Relaxed surfaces of Ga2Al2SeS5 (Pc)

Miller indices refer to the conventional cell with roughly a = 11.3 Å, b = 6.5 Å, c = 7.1 Å, beta = 121.5°. A slab's termination, or an adsorbate's site, needn't be the most stable one. Unless it was free, the lattice is the bulk crystal's, which may come from another functional.

A (010) slab (8 Al, 8 Ga, 20 S and 4 Se atoms), relaxed in r2SCAN+rVV10:
40
Lattice="7.1096 0 0 1.3069 9.6787 0 0 0 25.9057" pbc="T T F"
Se 6.672 1.362 5.901
S 7.511 4.747 7.092
S 5.457 8.014 7.159
Ga 7.109 9.407 7.207
Ga 6.193 3.061 7.46
S 4.508 2.855 8.848
Al 0.874 4.883 9.233
S 2.819 6.124 9.239
Al 5.897 7.92 9.336
S 7.821 9.162 9.404
Al 4.388 4.669 10.121
S 1.16 2.91 10.2
S 4.321 9.272 10.309
S 6.276 5.955 10.394
Al 2.428 8.019 10.434
Se 5.635 1.295 12.217
Ga 1.768 3.258 12.294
S 3.765 4.45 12.336
S 1.756 7.595 12.461
Ga 4.961 9.566 12.528
S 5.311 7.595 13.445
Ga 1.407 9.566 13.378
Ga 5.322 3.258 13.612
S 7.32 4.45 13.57
Se 2.08 1.295 13.689
S 2.721 5.955 15.512
Al 5.982 8.019 15.472
S 7.876 9.272 15.596
S 4.715 2.91 15.705
Al 0.833 4.669 15.785
S 4.267 9.162 16.502
Al 2.342 7.92 16.57
Al 4.429 4.883 16.673
S 6.374 6.124 16.666
S 0.954 2.855 17.058
Ga 2.638 3.061 18.446
S 1.902 8.014 18.747
Ga 3.554 9.407 18.698
S 3.956 4.747 18.814
Se 3.117 1.362 20.004

A (010) slab (12 Al, 12 Ga, 30 S and 6 Se atoms), relaxed in r2SCAN+rVV10 with the first 30 atoms held:
60
Lattice="7.1096 0 0 1.3069 9.6787 0 0 0 32.3261" pbc="T T F"
Se 5.544 1.294 12.164
Ga 1.663 3.284 12.336
S 3.616 4.571 12.411
S 1.597 7.585 12.405
Ga 4.861 9.556 12.515
Ga 1.306 9.556 13.39
S 7.171 4.571 13.495
S 5.152 7.585 13.501
Ga 5.218 3.284 13.57
Se 1.989 1.294 13.742
Al 5.812 8.033 15.545
S 4.498 2.833 15.624
S 2.556 6.072 15.608
S 7.766 9.258 15.643
Al 7.738 4.78 15.721
Al 4.184 4.78 16.605
S 0.943 2.833 16.703
S 6.11 6.072 16.718
S 4.211 9.258 16.684
Al 2.257 8.033 16.781
Se 5.544 1.294 18.584
Ga 1.663 3.284 18.756
S 3.616 4.571 18.831
S 1.597 7.585 18.825
Ga 4.861 9.556 18.936
Ga 1.306 9.556 19.811
S 7.171 4.571 19.915
S 5.152 7.585 19.922
Ga 5.218 3.284 19.99
Se 1.989 1.294 20.162
Se 6.444 1.426 5.876
S 7.367 4.75 7.126
S 5.287 8.035 7.139
Ga 6.934 9.435 7.169
Ga 6.022 3.086 7.497
S 4.382 2.874 8.936
S 2.685 6.139 9.223
Al 0.739 4.893 9.264
Al 5.763 7.932 9.309
S 7.691 9.172 9.347
S 1.062 2.927 10.239
Al 4.231 4.713 10.178
S 4.199 9.282 10.307
S 6.136 5.988 10.398
Al 2.294 8.043 10.397
S 2.581 5.988 21.928
Al 5.848 8.043 21.929
S 7.754 9.282 22.019
S 4.616 2.927 22.087
Al 0.677 4.713 22.149
Al 2.208 7.932 23.017
S 4.136 9.172 22.979
Al 4.294 4.893 23.062
S 6.24 6.139 23.103
S 0.827 2.874 23.39
Ga 2.467 3.086 24.829
S 3.812 4.75 25.2
S 1.732 8.035 25.187
Ga 3.379 9.435 25.157
Se 2.89 1.426 26.45
